Relaxed structures from a DFT study of S on Fe's site in Fe (Im-3m)

They can include metastable forms and reference structures, such as a clean host or a free molecule. Learned potentials proposed many of the starting structures, and made any amorphous part.

A periodic cell (Fe127S, net moment 283.6 μB), relaxed in RPBE:
128
Lattice="0 11.4422 0 11.4422 0 0 0 0 -11.4422" pbc="T T T"
Fe 2.857 0 -11.44
Fe 8.586 0 -11.44
Fe 0.001 2.857 -11.44
Fe 2.854 2.854 -11.437
Fe 8.59 2.853 -11.437
Fe 0.001 8.586 -11.44
Fe 2.854 8.589 -11.437
Fe 8.589 8.589 -11.437
Fe 1.427 1.426 -10.01
Fe 4.297 1.432 -10.016
Fe 7.147 1.432 -10.016
Fe 10.017 1.426 -10.01
Fe 1.433 4.296 -10.016
Fe 4.291 4.29 -10.016
Fe 7.153 4.29 -10.016
Fe 10.011 4.296 -10.016
Fe 1.433 7.147 -10.015
Fe 10.011 7.147 -10.016
Fe 4.29 7.153 -10.016
Fe 7.153 7.153 -10.016
Fe 1.426 10.017 -10.009
Fe 4.296 10.01 -10.016
Fe 7.147 10.01 -10.016
Fe 10.017 10.017 -10.009
Fe 2.891 0 -8.583
Fe 5.722 0 -8.584
Fe 8.553 0 -8.584
S 11.44 0.008 -8.583
Fe 0.001 2.89 -8.584
Fe 2.857 2.857 -8.584
Fe 5.722 2.866 -8.584
Fe 8.586 2.857 -8.584
Fe 0.001 5.721 -8.584
Fe 2.866 5.721 -8.584
Fe 5.722 5.721 -8.584
Fe 8.578 5.721 -8.584
Fe 0 8.552 -8.584
Fe 2.857 8.586 -8.584
Fe 5.722 8.577 -8.584
Fe 8.586 8.586 -8.584
Fe 1.427 1.426 -7.158
Fe 4.297 1.432 -7.151
Fe 7.147 1.432 -7.151
Fe 10.017 1.426 -7.157
Fe 1.433 4.296 -7.152
Fe 4.291 4.29 -7.151
Fe 7.153 4.29 -7.151
Fe 10.011 4.296 -7.152
Fe 1.433 7.147 -7.151
Fe 10.011 7.147 -7.152
Fe 4.29 7.153 -7.151
Fe 7.153 7.153 -7.151
Fe 1.426 10.017 -7.158
Fe 4.296 10.01 -7.151
Fe 7.147 10.01 -7.151
Fe 10.017 10.017 -7.158
Fe 0 0 -5.694
Fe 2.857 0 -5.727
Fe 5.722 0 -5.718
Fe 8.586 0 -5.727
Fe 0.001 2.857 -5.727
Fe 2.854 2.854 -5.73
Fe 5.722 2.864 -5.72
Fe 8.59 2.853 -5.73
Fe 0.001 5.721 -5.718
Fe 2.864 5.721 -5.72
Fe 5.722 5.722 -5.725
Fe 8.579 5.721 -5.72
Fe 0.001 8.586 -5.727
Fe 2.854 8.589 -5.73
Fe 5.722 8.579 -5.72
Fe 8.589 8.589 -5.73
Fe 1.433 1.432 -4.288
Fe 4.29 1.433 -4.294
Fe 7.153 1.433 -4.294
Fe 10.011 1.432 -4.288
Fe 1.433 4.29 -4.294
Fe 4.291 4.291 -4.293
Fe 7.153 4.291 -4.293
Fe 10.01 4.29 -4.294
Fe 1.433 7.153 -4.294
Fe 4.291 7.152 -4.293
Fe 7.153 7.152 -4.293
Fe 10.011 7.153 -4.294
Fe 1.433 10.01 -4.288
Fe 4.29 10.01 -4.294
Fe 7.153 10.01 -4.294
Fe 10.011 10.01 -4.288
Fe 0.001 0 -2.862
Fe 2.866 0 -2.862
Fe 5.722 0 -2.862
Fe 8.578 0 -2.862
Fe 0.001 2.865 -2.862
Fe 2.864 2.864 -2.862
Fe 5.722 2.859 -2.862
Fe 8.579 2.864 -2.862
Fe 0.001 5.721 -2.862
Fe 2.859 5.722 -2.862
Fe 5.722 5.722 -2.862
Fe 8.584 5.722 -2.862
Fe 0.001 8.577 -2.862
Fe 2.864 8.579 -2.862
Fe 5.722 8.584 -2.862
Fe 8.579 8.579 -2.862
Fe 1.433 1.432 -1.437
Fe 4.29 1.433 -1.431
Fe 7.153 1.433 -1.431
Fe 10.011 1.432 -1.437
Fe 1.433 4.29 -1.431
Fe 4.291 4.29 -1.431
Fe 7.153 4.29 -1.432
Fe 10.01 4.29 -1.431
Fe 1.433 7.153 -1.431
Fe 4.291 7.153 -1.431
Fe 7.153 7.152 -1.431
Fe 10.011 7.153 -1.431
Fe 1.433 10.01 -1.437
Fe 4.29 10.01 -1.431
Fe 7.153 10.01 -1.431
Fe 10.011 10.01 -1.437
Fe 0.001 0 -0.031
Fe 5.722 0 -0.007
Fe 5.722 2.864 -0.005
Fe 0.001 5.721 -0.007
Fe 2.864 5.721 -0.005
Fe 5.722 5.722 0
Fe 8.579 5.721 -0.005
Fe 5.722 8.579 -0.005

A periodic cell (Fe127S, net moment 284.8 μB), relaxed in RPBE:
128
Lattice="0 11.4422 0 11.4422 0 0 0 0 -11.4422" pbc="T T T"
Fe 2.857 0 -11.439
Fe 8.585 0 -11.439
Fe 0 2.857 -11.439
Fe 2.854 2.854 -11.436
Fe 8.588 2.854 -11.436
Fe 0 8.585 -11.439
Fe 2.854 8.588 -11.436
Fe 8.588 8.588 -11.436
Fe 1.426 1.426 -10.007
Fe 4.296 1.432 -10.014
Fe 7.146 1.432 -10.014
Fe 10.017 1.426 -10.007
Fe 1.432 4.296 -10.014
Fe 4.29 4.29 -10.014
Fe 7.152 4.29 -10.014
Fe 10.01 4.296 -10.014
Fe 1.432 7.146 -10.014
Fe 10.01 7.146 -10.014
Fe 4.29 7.152 -10.014
Fe 7.152 7.152 -10.014
Fe 1.426 10.017 -10.007
Fe 4.296 10.01 -10.014
Fe 7.146 10.01 -10.014
Fe 10.017 10.017 -10.007
S 0 0 -8.582
Fe 2.89 0 -8.582
Fe 5.721 0 -8.582
Fe 8.552 0 -8.582
Fe 0 2.89 -8.582
Fe 2.857 2.857 -8.582
Fe 5.721 2.865 -8.582
Fe 8.585 2.857 -8.582
Fe 0 5.721 -8.582
Fe 2.865 5.721 -8.582
Fe 5.721 5.721 -8.582
Fe 8.577 5.721 -8.582
Fe 0 8.552 -8.582
Fe 2.857 8.585 -8.582
Fe 5.721 8.577 -8.582
Fe 8.585 8.585 -8.582
Fe 1.426 1.426 -7.156
Fe 10.017 1.426 -7.156
Fe 1.426 10.017 -7.156
Fe 10.017 10.017 -7.156
Fe 4.296 1.432 -7.149
Fe 7.146 1.432 -7.149
Fe 1.432 4.296 -7.149
Fe 4.29 4.29 -7.149
Fe 7.152 4.29 -7.149
Fe 10.01 4.296 -7.149
Fe 1.432 7.146 -7.149
Fe 10.01 7.146 -7.149
Fe 4.29 7.152 -7.149
Fe 7.152 7.152 -7.149
Fe 4.296 10.01 -7.149
Fe 7.146 10.01 -7.149
Fe 0 0 -5.692
Fe 2.857 0 -5.724
Fe 5.721 0 -5.717
Fe 8.585 0 -5.724
Fe 0 2.857 -5.724
Fe 2.854 2.854 -5.727
Fe 5.721 2.864 -5.717
Fe 8.588 2.854 -5.727
Fe 0 5.721 -5.717
Fe 2.864 5.721 -5.717
Fe 5.721 5.721 -5.722
Fe 8.578 5.721 -5.717
Fe 0 8.585 -5.724
Fe 2.854 8.588 -5.727
Fe 5.721 8.578 -5.717
Fe 8.588 8.588 -5.727
Fe 1.432 1.432 -4.286
Fe 4.29 1.433 -4.291
Fe 7.152 1.433 -4.291
Fe 10.01 1.432 -4.286
Fe 1.433 4.29 -4.291
Fe 4.291 4.291 -4.29
Fe 7.151 4.291 -4.29
Fe 10.009 4.29 -4.291
Fe 1.433 7.152 -4.291
Fe 4.291 7.151 -4.29
Fe 7.151 7.151 -4.29
Fe 10.009 7.152 -4.291
Fe 1.432 10.01 -4.286
Fe 4.29 10.009 -4.291
Fe 7.152 10.009 -4.291
Fe 10.01 10.01 -4.286
Fe 0 0 -2.861
Fe 2.865 0 -2.861
Fe 5.721 0 -2.861
Fe 8.577 0 -2.861
Fe 0 2.865 -2.861
Fe 2.864 2.864 -2.861
Fe 5.721 2.859 -2.861
Fe 8.578 2.864 -2.861
Fe 0 5.721 -2.861
Fe 2.859 5.721 -2.861
Fe 5.721 5.721 -2.861
Fe 8.583 5.721 -2.861
Fe 0 8.577 -2.861
Fe 2.864 8.578 -2.861
Fe 5.721 8.583 -2.861
Fe 8.578 8.578 -2.861
Fe 1.432 1.432 -1.435
Fe 4.29 1.433 -1.43
Fe 7.152 1.433 -1.43
Fe 10.01 1.432 -1.435
Fe 1.433 4.29 -1.43
Fe 4.291 4.291 -1.431
Fe 7.151 4.291 -1.431
Fe 10.009 4.29 -1.43
Fe 1.433 7.152 -1.43
Fe 4.291 7.151 -1.431
Fe 7.151 7.151 -1.431
Fe 10.009 7.152 -1.43
Fe 1.432 10.01 -1.435
Fe 4.29 10.009 -1.43
Fe 7.152 10.009 -1.43
Fe 10.01 10.01 -1.435
Fe 0 0 -0.029
Fe 5.721 0 -0.005
Fe 5.721 2.864 -0.004
Fe 0 5.721 -0.005
Fe 2.864 5.721 -0.004
Fe 5.721 5.721 0.001
Fe 8.578 5.721 -0.004
Fe 5.721 8.578 -0.004

A periodic cell (Fe127S, net moment 266.2 μB), relaxed in PBEsol:
128
Lattice="0 11.1466 0 11.1466 0 0 0 0 -11.1466" pbc="T T T"
Fe 2.783 0 -11.142
Fe 8.364 0 -11.142
Fe 0 2.783 -11.142
Fe 2.777 2.777 -11.137
Fe 8.369 2.777 -11.137
Fe 0 8.364 -11.142
Fe 2.777 8.369 -11.137
Fe 8.369 8.369 -11.137
Fe 4.184 1.396 -9.756
Fe 6.963 1.396 -9.756
Fe 1.396 4.184 -9.756
Fe 4.179 4.179 -9.755
Fe 6.968 4.179 -9.755
Fe 9.751 4.184 -9.756
Fe 1.396 6.963 -9.756
Fe 4.179 6.968 -9.755
Fe 6.968 6.968 -9.755
Fe 9.751 6.963 -9.756
Fe 4.184 9.751 -9.756
Fe 6.963 9.751 -9.756
Fe 1.381 1.381 -9.741
Fe 9.765 1.381 -9.741
Fe 1.381 9.765 -9.741
Fe 9.765 9.765 -9.741
S 0 0 -8.36
Fe 2.814 0 -8.36
Fe 5.573 0 -8.36
Fe 8.333 0 -8.36
Fe 0 2.814 -8.36
Fe 2.783 2.783 -8.36
Fe 5.573 2.789 -8.36
Fe 8.364 2.783 -8.36
Fe 0 5.573 -8.36
Fe 2.789 5.573 -8.36
Fe 5.573 5.573 -8.36
Fe 8.357 5.573 -8.36
Fe 0 8.333 -8.36
Fe 2.783 8.364 -8.36
Fe 5.573 8.357 -8.36
Fe 8.364 8.364 -8.36
Fe 1.381 1.381 -6.979
Fe 4.184 1.396 -6.964
Fe 6.963 1.396 -6.964
Fe 9.765 1.381 -6.979
Fe 1.396 4.184 -6.964
Fe 4.179 4.179 -6.965
Fe 6.968 4.179 -6.965
Fe 9.751 4.184 -6.964
Fe 1.396 6.963 -6.964
Fe 4.179 6.968 -6.965
Fe 6.968 6.968 -6.965
Fe 9.751 6.963 -6.964
Fe 1.381 9.765 -6.979
Fe 4.184 9.751 -6.964
Fe 6.963 9.751 -6.964
Fe 9.765 9.765 -6.979
Fe 2.783 0 -5.577
Fe 5.573 0 -5.571
Fe 8.364 0 -5.577
Fe 0 2.783 -5.577
Fe 2.777 2.777 -5.583
Fe 5.573 2.787 -5.573
Fe 8.369 2.777 -5.583
Fe 0 5.573 -5.571
Fe 2.787 5.573 -5.573
Fe 5.573 5.573 -5.572
Fe 8.36 5.573 -5.573
Fe 0 8.364 -5.577
Fe 2.777 8.369 -5.583
Fe 5.573 8.36 -5.573
Fe 8.369 8.369 -5.583
Fe 0 0 -5.546
Fe 1.396 1.396 -4.176
Fe 4.179 1.395 -4.181
Fe 6.968 1.395 -4.181
Fe 9.751 1.396 -4.176
Fe 1.395 4.179 -4.181
Fe 4.18 4.18 -4.18
Fe 6.967 4.18 -4.18
Fe 9.752 4.179 -4.181
Fe 1.395 6.968 -4.181
Fe 4.18 6.967 -4.18
Fe 6.967 6.967 -4.18
Fe 9.752 6.968 -4.181
Fe 1.396 9.751 -4.176
Fe 4.179 9.752 -4.181
Fe 6.968 9.752 -4.181
Fe 9.751 9.751 -4.176
Fe 0 0 -2.787
Fe 2.789 0 -2.787
Fe 5.573 0 -2.787
Fe 8.357 0 -2.787
Fe 0 2.789 -2.787
Fe 2.787 2.787 -2.787
Fe 5.573 2.788 -2.787
Fe 8.36 2.787 -2.787
Fe 0 5.573 -2.787
Fe 2.788 5.573 -2.787
Fe 5.573 5.573 -2.787
Fe 8.359 5.573 -2.787
Fe 0 8.357 -2.787
Fe 2.787 8.36 -2.787
Fe 5.573 8.359 -2.787
Fe 8.36 8.36 -2.787
Fe 1.396 1.396 -1.397
Fe 4.179 1.395 -1.392
Fe 6.968 1.395 -1.392
Fe 9.751 1.396 -1.397
Fe 1.395 4.179 -1.392
Fe 4.18 4.18 -1.393
Fe 6.967 4.18 -1.393
Fe 9.752 4.179 -1.392
Fe 1.395 6.968 -1.392
Fe 4.18 6.967 -1.393
Fe 6.967 6.967 -1.393
Fe 9.752 6.968 -1.392
Fe 1.396 9.751 -1.397
Fe 4.179 9.752 -1.392
Fe 6.968 9.752 -1.392
Fe 9.751 9.751 -1.397
Fe 0 0 -0.027
Fe 5.573 0 -0.003
Fe 5.573 2.787 0
Fe 0 5.573 -0.003
Fe 2.787 5.573 0
Fe 5.573 5.573 -0.001
Fe 8.36 5.573 0
Fe 5.573 8.36 0
